Relaxed structures from a DFT study of interstitial B at the basal ⟨a⟩ edge dislocation in Ru (P63/mmc)

They can include metastable forms and reference structures, such as a clean host or a free molecule. Learned potentials proposed many of the starting structures, and made any amorphous part.

The defect in the dipole's cell (BRu744), relaxed in PBEsol with the first 488 atoms held:
745
Lattice="41.8698 0 0 0.0729 25.5336 2.3305 0 0 9.3219" pbc="T T T"
Ru 9.901 5.577 0.554
Ru 4.471 1.298 0.74
Ru 15.733 1.311 0.733
Ru 7.262 1.406 0.698
Ru 10.095 1.443 0.69
Ru 12.938 1.419 0.696
Ru 4.173 5.471 0.749
Ru 16.022 5.474 0.738
Ru 7.103 5.578 0.681
Ru 13.245 5.621 0.669
Ru 21.319 1.009 0.784
Ru 40.768 1.008 0.784
Ru 1.676 1.15 0.764
Ru 18.534 1.159 0.763
Ru 26.981 4.971 0.786
Ru 35.134 4.976 0.785
Ru 24.264 5.072 0.781
Ru 37.849 5.077 0.781
Ru 21.541 5.201 0.775
Ru 40.57 5.202 0.775
Ru 1.43 5.335 0.768
Ru 18.815 5.339 0.767
Ru 8.628 3.496 1.405
Ru 11.547 3.532 1.365
Ru 0.19 3.17 1.537
Ru 20.036 3.173 1.536
Ru 2.963 3.311 1.514
Ru 17.249 3.324 1.504
Ru 5.788 3.47 1.456
Ru 14.428 3.473 1.461
Ru 31.063 7.032 1.546
Ru 25.691 7.139 1.548
Ru 28.376 7.061 1.546
Ru 33.751 7.065 1.547
Ru 36.436 7.144 1.549
Ru 23.187 11.537 1.545
Ru 38.963 11.541 1.546
Ru 22.799 3.031 1.552
Ru 39.3 3.033 1.553
Ru 23.013 7.254 1.551
Ru 39.115 7.257 1.551
Ru 20.35 7.39 1.56
Ru 41.782 7.389 1.557
Ru 2.553 7.53 1.575
Ru 17.712 7.539 1.58
Ru 5.15 7.698 1.622
Ru 15.136 7.723 1.636
Ru 20.576 11.691 1.563
Ru 41.578 11.687 1.561
Ru 2.316 11.837 1.58
Ru 17.971 11.848 1.583
Ru 4.92 11.984 1.602
Ru 15.368 11.998 1.605
Ru 7.533 12.089 1.621
Ru 10.146 12.115 1.636
Ru 12.755 12.094 1.623
Ru 20.738 16.004 1.55
Ru 41.43 16 1.55
Ru 2.19 16.139 1.56
Ru 18.112 16.15 1.561
Ru 4.835 16.262 1.568
Ru 7.493 16.35 1.574
Ru 15.468 16.273 1.569
Ru 10.153 16.38 1.577
Ru 12.812 16.356 1.575
Ru 7.663 7.888 1.708
Ru 12.62 7.874 1.74
Ru 10.159 7.818 1.769
Ru 11.422 5.6 2.842
Ru 8.68 5.588 2.918
Ru 8.665 1.425 3.028
Ru 11.523 1.447 3.008
Ru 14.332 1.374 3.049
Ru 5.598 5.536 3.048
Ru 0.287 1.079 3.105
Ru 19.927 1.083 3.104
Ru 3.072 1.224 3.084
Ru 17.135 1.235 3.081
Ru 5.876 1.366 3.051
Ru 25.622 5.018 3.114
Ru 36.492 5.023 3.114
Ru 22.904 5.135 3.109
Ru 39.209 5.138 3.109
Ru 0.062 5.268 3.103
Ru 20.179 5.269 3.102
Ru 2.804 5.402 3.094
Ru 17.424 5.408 3.087
Ru 14.637 5.551 3.055
Ru 28.409 9.181 3.082
Ru 31.069 9.156 3.08
Ru 33.728 9.185 3.083
Ru 25.753 9.265 3.088
Ru 36.386 9.271 3.089
Ru 23.11 9.389 3.096
Ru 39.031 9.393 3.096
Ru 20.483 9.535 3.108
Ru 41.662 9.532 3.106
Ru 2.405 9.682 3.123
Ru 17.877 9.694 3.126
Ru 20.646 13.848 3.094
Ru 41.514 13.845 3.095
Ru 2.259 13.991 3.11
Ru 18.035 14.002 3.112
Ru 4.883 14.128 3.126
Ru 15.413 14.139 3.127
Ru 7.516 14.218 3.138
Ru 12.781 14.225 3.141
Ru 10.149 14.255 3.145
Ru 2.106 18.274 3.105
Ru 18.208 18.285 3.106
Ru 4.784 18.389 3.108
Ru 15.529 18.399 3.109
Ru 7.47 18.469 3.11
Ru 10.157 18.503 3.111
Ru 12.845 18.476 3.11
Ru 1.918 22.499 3.104
Ru 18.419 22.509 3.104
Ru 4.67 22.621 3.091
Ru 15.664 22.633 3.09
Ru 7.418 22.709 3.08
Ru 10.166 22.745 3.076
Ru 12.916 22.717 3.08
Ru 4.992 9.849 3.151
Ru 15.295 9.866 3.158
Ru 7.577 9.971 3.202
Ru 10.145 9.992 3.228
Ru 12.716 9.982 3.209
Ru 10.095 3.496 3.707
Ru 12.965 3.523 3.729
Ru 4.374 3.387 3.818
Ru 15.847 3.402 3.819
Ru 7.219 3.535 3.766
Ru 6.004 24.78 3.836
Ru 14.339 24.794 3.835
Ru 8.776 24.852 3.818
Ru 11.563 24.857 3.816
Ru 21.42 3.101 3.875
Ru 40.679 3.101 3.876
Ru 1.574 3.241 3.858
Ru 18.645 3.248 3.851
Ru 29.719 7.038 3.877
Ru 32.407 7.041 3.877
Ru 27.032 7.095 3.877
Ru 35.094 7.098 3.878
Ru 24.351 7.192 3.88
Ru 37.776 7.198 3.88
Ru 21.679 7.32 3.885
Ru 40.451 7.322 3.884
Ru 1.236 7.458 3.894
Ru 19.028 7.463 3.896
Ru 3.858 7.61 3.922
Ru 16.419 7.627 3.931
Ru 24.496 11.463 3.868
Ru 37.652 11.47 3.869
Ru 21.881 11.614 3.884
Ru 40.271 11.614 3.884
Ru 1.012 11.762 3.901
Ru 19.273 11.769 3.903
Ru 3.618 11.914 3.922
Ru 16.671 11.926 3.925
Ru 6.225 12.043 3.942
Ru 14.065 12.057 3.946
Ru 0.873 16.07 3.886
Ru 19.427 16.079 3.886
Ru 3.511 16.205 3.895
Ru 16.792 16.215 3.895
Ru 6.163 16.311 3.901
Ru 14.141 16.321 3.902
Ru 8.823 16.374 3.906
Ru 11.482 16.376 3.906
Ru 0.649 20.329 3.881
Ru 19.677 20.339 3.882
Ru 3.369 20.455 3.876
Ru 16.955 20.466 3.876
Ru 6.086 20.557 3.871
Ru 8.803 20.618 3.868
Ru 11.521 20.618 3.868
Ru 14.239 20.567 3.871
Ru 0.451 24.524 3.873
Ru 19.899 24.53 3.872
Ru 3.228 24.663 3.855
Ru 17.116 24.674 3.852
Ru 6.408 7.809 3.983
Ru 13.884 7.835 4.021
Ru 8.841 12.116 3.961
Ru 11.449 12.112 3.962
Ru 8.9 7.882 4.086
Ru 11.399 7.853 4.086
Ru 10.269 5.571 5.209
Ru 13.051 5.58 5.301
Ru 21.319 1.009 5.445
Ru 40.768 1.008 5.445
Ru 1.677 1.151 5.426
Ru 18.533 1.158 5.423
Ru 4.471 1.296 5.399
Ru 15.732 1.314 5.398
Ru 7.263 1.408 5.362
Ru 10.099 1.441 5.35
Ru 12.938 1.415 5.354
Ru 26.981 4.971 5.446
Ru 35.133 4.976 5.447
Ru 24.264 5.072 5.442
Ru 37.85 5.078 5.442
Ru 21.542 5.2 5.436
Ru 40.57 5.203 5.437
Ru 1.424 5.335 5.429
Ru 18.805 5.34 5.428
Ru 4.2 5.466 5.408
Ru 16.055 5.485 5.403
Ru 6.974 5.611 5.356
Ru 27.08 9.217 5.416
Ru 29.738 9.161 5.411
Ru 32.398 9.161 5.412
Ru 35.058 9.222 5.416
Ru 24.429 9.324 5.422
Ru 37.711 9.328 5.423
Ru 21.794 9.461 5.431
Ru 40.349 9.462 5.431
Ru 1.101 9.605 5.444
Ru 19.177 9.613 5.447
Ru 21.949 13.77 5.415
Ru 40.21 13.77 5.416
Ru 0.951 13.918 5.433
Ru 19.341 13.926 5.434
Ru 3.57 14.062 5.449
Ru 0.77 18.21 5.434
Ru 19.542 18.219 5.433
Ru 3.444 18.335 5.437
Ru 16.87 18.346 5.438
Ru 6.126 18.435 5.439
Ru 14.188 18.442 5.44
Ru 8.813 18.493 5.441
Ru 11.502 18.498 5.441
Ru 0.54 22.431 5.442
Ru 19.799 22.439 5.442
Ru 3.295 22.563 5.428
Ru 17.041 22.574 5.428
Ru 6.044 22.671 5.416
Ru 8.793 22.734 5.408
Ru 11.54 22.739 5.406
Ru 14.29 22.681 5.415
Ru 3.703 9.761 5.466
Ru 16.585 9.782 5.469
Ru 6.28 9.925 5.505
Ru 14.003 9.938 5.516
Ru 16.725 14.076 5.45
Ru 6.198 14.183 5.463
Ru 8.833 14.246 5.474
Ru 14.098 14.19 5.466
Ru 11.465 14.251 5.474
Ru 8.864 9.995 5.552
Ru 11.425 9.997 5.553
Ru 8.654 3.524 6.037
Ru 5.778 3.46 6.131
Ru 11.563 3.492 6.06
Ru 14.411 3.491 6.104
Ru 10.173 24.868 6.145
Ru 22.8 3.03 6.213
Ru 39.301 3.033 6.214
Ru 0.189 3.17 6.199
Ru 20.034 3.174 6.195
Ru 2.968 3.313 6.171
Ru 17.253 3.323 6.17
Ru 31.063 7.032 6.207
Ru 25.691 7.139 6.209
Ru 28.375 7.061 6.207
Ru 33.75 7.065 6.208
Ru 36.436 7.144 6.209
Ru 23.013 7.254 6.212
Ru 39.115 7.258 6.212
Ru 20.35 7.39 6.219
Ru 41.782 7.389 6.219
Ru 2.556 7.528 6.234
Ru 17.717 7.541 6.242
Ru 23.187 11.538 6.206
Ru 38.963 11.541 6.207
Ru 20.576 11.691 6.224
Ru 41.578 11.687 6.222
Ru 2.316 11.837 6.241
Ru 17.971 11.849 6.244
Ru 20.739 16.005 6.21
Ru 41.43 15.999 6.211
Ru 2.19 16.139 6.221
Ru 18.112 16.15 6.222
Ru 4.835 16.262 6.229
Ru 7.493 16.349 6.235
Ru 15.468 16.273 6.23
Ru 10.152 16.38 6.238
Ru 12.812 16.356 6.235
Ru 2.01 20.394 6.209
Ru 18.316 20.404 6.209
Ru 4.727 20.509 6.204
Ru 15.597 20.52 6.204
Ru 7.445 20.594 6.2
Ru 10.162 20.626 6.198
Ru 12.879 20.6 6.2
Ru 1.84 24.595 6.194
Ru 18.507 24.604 6.193
Ru 4.617 24.726 6.174
Ru 15.727 24.736 6.174
Ru 7.388 24.823 6.159
Ru 12.949 24.831 6.153
Ru 5.148 7.696 6.282
Ru 15.139 7.734 6.302
Ru 4.92 11.984 6.263
Ru 15.369 11.998 6.266
Ru 7.533 12.088 6.28
Ru 10.145 12.115 6.297
Ru 12.755 12.094 6.286
Ru 10.139 7.82 6.431
Ru 7.669 7.877 6.381
Ru 12.633 7.89 6.387
Ru 8.727 5.606 7.514
Ru 11.46 5.591 7.553
Ru 3.073 1.223 7.745
Ru 17.135 1.237 7.741
Ru 5.872 1.363 7.715
Ru 8.673 1.441 7.674
Ru 11.529 1.432 7.689
Ru 14.325 1.382 7.705
Ru 5.578 5.539 7.727
Ru 14.614 5.551 7.693
Ru 28.409 9.181 7.743
Ru 31.068 9.156 7.74
Ru 33.728 9.184 7.744
Ru 25.753 9.266 7.749
Ru 7.418 22.709 7.742
Ru 10.167 22.744 7.737
Ru 12.915 22.716 7.74
Ru 0.286 1.079 7.766
Ru 19.926 1.083 7.765
Ru 25.622 5.018 7.775
Ru 36.492 5.023 7.775
Ru 22.904 5.135 7.77
Ru 39.209 5.138 7.77
Ru 0.06 5.268 7.764
Ru 20.178 5.269 7.763
Ru 2.807 5.401 7.752
Ru 17.427 5.41 7.752
Ru 36.386 9.271 7.75
Ru 23.109 9.389 7.757
Ru 39.031 9.393 7.757
Ru 20.483 9.535 7.768
Ru 41.662 9.532 7.768
Ru 2.405 9.682 7.783
Ru 17.878 9.694 7.788
Ru 4.992 9.846 7.812
Ru 15.296 9.871 7.82
Ru 20.646 13.849 7.755
Ru 41.515 13.844 7.756
Ru 2.259 13.991 7.771
Ru 18.035 14.002 7.772
Ru 4.883 14.127 7.786
Ru 15.413 14.14 7.789
Ru 7.516 14.219 7.8
Ru 12.781 14.225 7.801
Ru 10.149 14.255 7.806
Ru 2.105 18.275 7.767
Ru 18.207 18.285 7.767
Ru 4.785 18.389 7.769
Ru 15.53 18.399 7.77
Ru 7.469 18.47 7.771
Ru 10.158 18.503 7.772
Ru 12.845 18.476 7.771
Ru 1.919 22.499 7.765
Ru 18.419 22.508 7.765
Ru 4.671 22.622 7.751
Ru 15.664 22.633 7.752
Ru 7.572 9.978 7.861
Ru 10.147 9.992 7.889
Ru 12.711 9.979 7.872
Ru 7.233 3.523 8.403
Ru 10.09 3.501 8.373
Ru 12.978 3.547 8.415
Ru 21.419 3.101 8.536
Ru 40.678 3.101 8.538
Ru 1.576 3.241 8.517
Ru 18.647 3.249 8.515
Ru 4.365 3.387 8.488
Ru 15.836 3.402 8.469
Ru 29.719 7.039 8.538
Ru 32.407 7.04 8.538
Ru 27.032 7.094 8.539
Ru 35.094 7.1 8.539
Ru 24.351 7.193 8.541
Ru 37.776 7.197 8.541
Ru 21.679 7.32 8.545
Ru 40.451 7.322 8.545
Ru 24.496 11.464 8.529
Ru 37.652 11.469 8.53
Ru 21.881 11.613 8.545
Ru 40.271 11.614 8.545
Ru 0.873 16.071 8.547
Ru 19.428 16.078 8.547
Ru 0.649 20.33 8.542
Ru 19.678 20.338 8.543
Ru 3.37 20.455 8.537
Ru 16.956 20.466 8.537
Ru 6.086 20.557 8.532
Ru 8.803 20.615 8.529
Ru 11.521 20.622 8.529
Ru 14.238 20.566 8.532
Ru 0.45 24.524 8.534
Ru 19.899 24.531 8.533
Ru 3.229 24.663 8.515
Ru 17.116 24.675 8.513
Ru 6.003 24.781 8.498
Ru 8.778 24.85 8.479
Ru 14.338 24.793 8.495
Ru 11.565 24.858 8.479
Ru 1.237 7.458 8.554
Ru 19.03 7.463 8.559
Ru 3.858 7.607 8.583
Ru 16.42 7.631 8.595
Ru 1.012 11.762 8.562
Ru 19.273 11.769 8.564
Ru 3.618 11.912 8.583
Ru 16.671 11.928 8.587
Ru 6.224 12.047 8.604
Ru 8.841 12.112 8.62
Ru 11.449 12.118 8.625
Ru 14.064 12.053 8.607
Ru 3.511 16.204 8.556
Ru 16.792 16.216 8.557
Ru 6.163 16.312 8.562
Ru 14.141 16.32 8.564
Ru 8.823 16.373 8.567
Ru 11.483 16.377 8.567
Ru 6.411 7.811 8.66
Ru 13.888 7.837 8.66
Ru 8.905 7.877 8.739
Ru 11.405 7.865 8.753
Ru 27.08 9.218 10.076
Ru 29.738 9.159 10.072
Ru 32.398 9.162 10.073
Ru 35.058 9.221 10.077
Ru 24.429 9.323 10.083
Ru 37.71 9.328 10.084
Ru 21.794 9.461 10.093
Ru 40.349 9.461 10.092
Ru 1.102 9.605 10.105
Ru 19.177 9.613 10.107
Ru 3.701 9.763 10.126
Ru 16.581 9.779 10.133
Ru 21.949 13.771 10.076
Ru 40.21 13.77 10.077
Ru 0.951 13.918 10.094
Ru 19.341 13.926 10.095
Ru 3.57 14.063 10.11
Ru 16.725 14.075 10.112
Ru 6.198 14.181 10.124
Ru 8.833 14.248 10.134
Ru 11.465 14.249 10.136
Ru 14.098 14.192 10.126
Ru 0.77 18.21 10.094
Ru 19.542 18.219 10.095
Ru 3.444 18.335 10.098
Ru 16.87 18.346 10.099
Ru 6.126 18.434 10.101
Ru 14.188 18.444 10.101
Ru 8.813 18.495 10.102
Ru 11.502 18.497 10.102
Ru 0.54 22.431 10.102
Ru 19.8 22.439 10.104
Ru 3.295 22.563 10.089
Ru 17.041 22.575 10.089
Ru 6.044 22.671 10.077
Ru 8.793 22.735 10.068
Ru 11.541 22.739 10.069
Ru 14.289 22.68 10.076
Ru 6.283 9.923 10.167
Ru 14.004 9.938 10.177
Ru 8.863 10.001 10.21
Ru 11.424 9.991 10.218
Ru 4.617 24.724 10.837
Ru 15.725 24.739 10.833
Ru 7.392 24.823 10.816
Ru 12.953 24.833 10.817
Ru 10.167 24.869 10.807
Ru 2.01 20.394 10.87
Ru 18.316 20.404 10.87
Ru 4.728 20.509 10.865
Ru 15.597 20.52 10.865
Ru 7.445 20.593 10.861
Ru 10.162 20.626 10.859
Ru 12.88 20.6 10.861
Ru 1.84 24.595 10.855
Ru 18.506 24.604 10.854
Ru 26.883 0.74 0.816
Ru 29.654 0.653 0.823
Ru 32.439 0.663 0.825
Ru 35.216 0.752 0.815
Ru 24.099 0.87 0.798
Ru 37.993 0.874 0.799
Ru 29.699 4.912 0.785
Ru 32.415 4.915 0.785
Ru 28.438 11.306 1.52
Ru 31.072 11.274 1.516
Ru 33.708 11.309 1.522
Ru 25.807 11.399 1.531
Ru 36.34 11.406 1.534
Ru 28.506 15.549 1.466
Ru 31.079 15.513 1.451
Ru 33.655 15.548 1.477
Ru 25.932 15.683 1.51
Ru 36.226 15.697 1.515
Ru 23.345 15.848 1.537
Ru 38.818 15.851 1.54
Ru 28.308 2.814 1.569
Ru 31.05 2.78 1.571
Ru 33.796 2.822 1.568
Ru 25.556 2.905 1.562
Ru 36.547 2.913 1.563
B 31.103 20.493 2.33
Ru 31.067 17.662 2.899
Ru 28.464 13.436 3.044
Ru 31.077 13.395 3.034
Ru 33.691 13.438 3.047
Ru 28.593 17.626 2.997
Ru 33.565 17.635 3.005
Ru 26.085 17.825 3.033
Ru 36.076 17.843 3.05
Ru 28.272 0.691 3.147
Ru 33.831 0.706 3.146
Ru 25.49 0.8 3.136
Ru 36.606 0.811 3.135
Ru 22.708 0.94 3.121
Ru 39.382 0.941 3.121
Ru 28.341 4.934 3.115
Ru 31.057 4.906 3.115
Ru 33.773 4.938 3.115
Ru 25.851 13.538 3.056
Ru 36.303 13.546 3.059
Ru 23.251 13.693 3.077
Ru 38.906 13.696 3.08
Ru 23.499 18.001 3.084
Ru 38.673 18.004 3.09
Ru 20.868 18.147 3.099
Ru 41.312 18.141 3.101
Ru 23.939 22.224 3.134
Ru 38.273 22.226 3.137
Ru 21.175 22.369 3.117
Ru 41.036 22.365 3.117
Ru 31.045 0.648 3.151
Ru 29.599 21.931 3.234
Ru 32.638 21.958 3.237
Ru 26.775 22.068 3.19
Ru 35.453 22.075 3.185
Ru 29.755 11.281 3.85
Ru 32.39 11.285 3.85
Ru 29.799 15.525 3.787
Ru 32.359 15.526 3.788
Ru 27.214 15.589 3.821
Ru 34.945 15.602 3.832
Ru 29.68 2.786 3.903
Ru 32.422 2.793 3.902
Ru 26.932 2.854 3.895
Ru 35.173 2.863 3.896
Ru 24.179 2.966 3.886
Ru 37.924 2.972 3.888
Ru 27.122 11.346 3.856
Ru 35.025 11.35 3.859
Ru 24.639 15.765 3.857
Ru 37.521 15.775 3.86
Ru 22.044 15.926 3.875
Ru 40.121 15.926 3.877
Ru 25.141 20.065 3.903
Ru 37.057 20.069 3.907
Ru 22.392 20.201 3.889
Ru 39.807 20.198 3.89
Ru 28.292 24.097 3.943
Ru 31.113 24.055 3.933
Ru 33.955 24.116 3.938
Ru 25.472 24.232 3.907
Ru 36.757 24.241 3.909
Ru 22.678 24.386 3.889
Ru 39.547 24.386 3.89
Ru 27.941 19.903 3.983
Ru 34.266 19.92 3.998
Ru 31.179 19.834 4.268
Ru 32.318 17.627 5.268
Ru 27.337 17.696 5.321
Ru 29.83 17.662 5.264
Ru 34.815 17.718 5.349
Ru 29.699 4.913 5.446
Ru 32.415 4.913 5.446
Ru 29.77 13.415 5.368
Ru 32.384 13.413 5.369
Ru 27.155 13.478 5.382
Ru 35 13.486 5.385
Ru 24.55 13.613 5.398
Ru 37.605 13.619 5.4
Ru 24.801 17.92 5.398
Ru 37.367 17.929 5.407
Ru 22.19 18.077 5.424
Ru 39.988 18.074 5.427
Ru 26.878 0.742 5.467
Ru 29.656 0.668 5.483
Ru 32.441 0.674 5.483
Ru 35.22 0.759 5.469
Ru 24.098 0.87 5.458
Ru 37.996 0.875 5.459
Ru 34.03 22.005 5.54
Ru 25.34 22.149 5.48
Ru 36.875 22.156 5.485
Ru 22.56 22.295 5.459
Ru 39.656 22.295 5.458
Ru 28.231 21.965 5.554
Ru 31.128 22.028 5.591
Ru 28.502 15.542 6.132
Ru 31.078 15.525 6.111
Ru 33.654 15.545 6.144
Ru 28.304 2.814 6.231
Ru 31.052 2.783 6.236
Ru 33.799 2.822 6.231
Ru 25.556 2.905 6.222
Ru 36.549 2.914 6.223
Ru 28.439 11.308 6.181
Ru 31.072 11.276 6.178
Ru 33.708 11.311 6.183
Ru 25.807 11.399 6.194
Ru 36.34 11.404 6.195
Ru 25.923 15.673 6.178
Ru 36.235 15.685 6.182
Ru 23.345 15.847 6.197
Ru 38.818 15.851 6.2
Ru 23.772 20.133 6.223
Ru 38.431 20.133 6.225
Ru 21.03 20.27 6.216
Ru 41.166 20.263 6.216
Ru 26.886 24.152 6.244
Ru 35.358 24.174 6.25
Ru 24.071 24.313 6.227
Ru 38.157 24.317 6.229
Ru 21.287 24.459 6.21
Ru 40.936 24.456 6.212
Ru 26.506 19.979 6.252
Ru 35.693 19.99 6.257
Ru 29.688 24.067 6.29
Ru 32.553 24.095 6.272
Ru 32.587 19.964 6.407
Ru 29.814 19.923 6.495
Ru 28.605 17.664 7.593
Ru 31.05 17.672 7.599
Ru 33.553 17.655 7.619
Ru 28.46 13.435 7.705
Ru 31.076 13.409 7.696
Ru 33.693 13.434 7.708
Ru 25.853 13.545 7.722
Ru 36.301 13.552 7.725
Ru 23.251 13.692 7.738
Ru 38.906 13.695 7.74
Ru 26.086 17.833 7.711
Ru 36.07 17.847 7.723
Ru 23.504 18.002 7.744
Ru 38.67 18.003 7.749
Ru 28.266 0.692 7.809
Ru 31.046 0.65 7.82
Ru 33.831 0.709 7.813
Ru 25.488 0.805 7.797
Ru 36.608 0.815 7.796
Ru 22.707 0.941 7.782
Ru 39.383 0.942 7.782
Ru 28.341 4.934 7.777
Ru 31.057 4.908 7.777
Ru 33.772 4.939 7.777
Ru 20.869 18.147 7.76
Ru 41.312 18.141 7.762
Ru 26.74 22.072 7.824
Ru 35.477 22.078 7.834
Ru 23.949 22.225 7.8
Ru 38.268 22.228 7.799
Ru 21.173 22.369 7.777
Ru 41.036 22.364 7.777
Ru 29.679 21.987 7.949
Ru 32.604 22.039 7.918
Ru 29.79 15.524 8.436
Ru 32.365 15.521 8.447
Ru 24.178 2.967 8.548
Ru 37.925 2.972 8.549
Ru 27.121 11.345 8.518
Ru 29.755 11.285 8.508
Ru 32.389 11.284 8.509
Ru 35.025 11.352 8.52
Ru 27.217 15.611 8.489
Ru 34.938 15.62 8.496
Ru 24.64 15.766 8.517
Ru 37.52 15.773 8.523
Ru 22.044 15.927 8.535
Ru 40.121 15.926 8.537
Ru 22.389 20.201 8.548
Ru 39.804 20.198 8.549
Ru 22.676 24.386 8.549
Ru 29.678 2.785 8.564
Ru 32.424 2.789 8.565
Ru 26.932 2.853 8.558
Ru 35.173 2.862 8.558
Ru 27.888 19.927 8.609
Ru 34.209 19.97 8.617
Ru 25.144 20.067 8.57
Ru 37.075 20.068 8.572
Ru 28.273 24.116 8.588
Ru 31.12 24.097 8.603
Ru 33.973 24.141 8.591
Ru 25.47 24.243 8.565
Ru 36.761 24.251 8.567
Ru 39.549 24.387 8.55
Ru 31.403 19.907 8.748
Ru 29.864 17.622 9.9
Ru 32.285 17.63 9.913
Ru 29.771 13.409 10.027
Ru 32.384 13.414 10.031
Ru 27.156 13.481 10.042
Ru 34.999 13.486 10.044
Ru 27.352 17.747 10.009
Ru 34.803 17.767 10.011
Ru 24.552 13.616 10.059
Ru 37.603 13.623 10.062
Ru 24.805 17.92 10.055
Ru 37.366 17.931 10.065
Ru 22.189 18.076 10.084
Ru 39.987 18.073 10.088
Ru 25.342 22.16 10.147
Ru 36.884 22.162 10.145
Ru 22.551 22.298 10.116
Ru 39.66 22.297 10.117
Ru 28.132 22.015 10.171
Ru 31.143 22.013 10.212
Ru 34.085 22.049 10.187
Ru 26.505 20.007 10.921
Ru 35.708 20.01 10.908
Ru 23.751 20.133 10.884
Ru 38.449 20.133 10.888
Ru 21.03 20.269 10.877
Ru 41.168 20.263 10.877
Ru 29.673 24.065 10.935
Ru 32.563 24.078 10.939
Ru 26.871 24.172 10.915
Ru 35.369 24.187 10.917
Ru 24.067 24.314 10.888
Ru 38.16 24.318 10.889
Ru 21.286 24.461 10.872
Ru 40.937 24.457 10.873
Ru 29.239 19.81 10.952
Ru 32.995 19.822 10.983
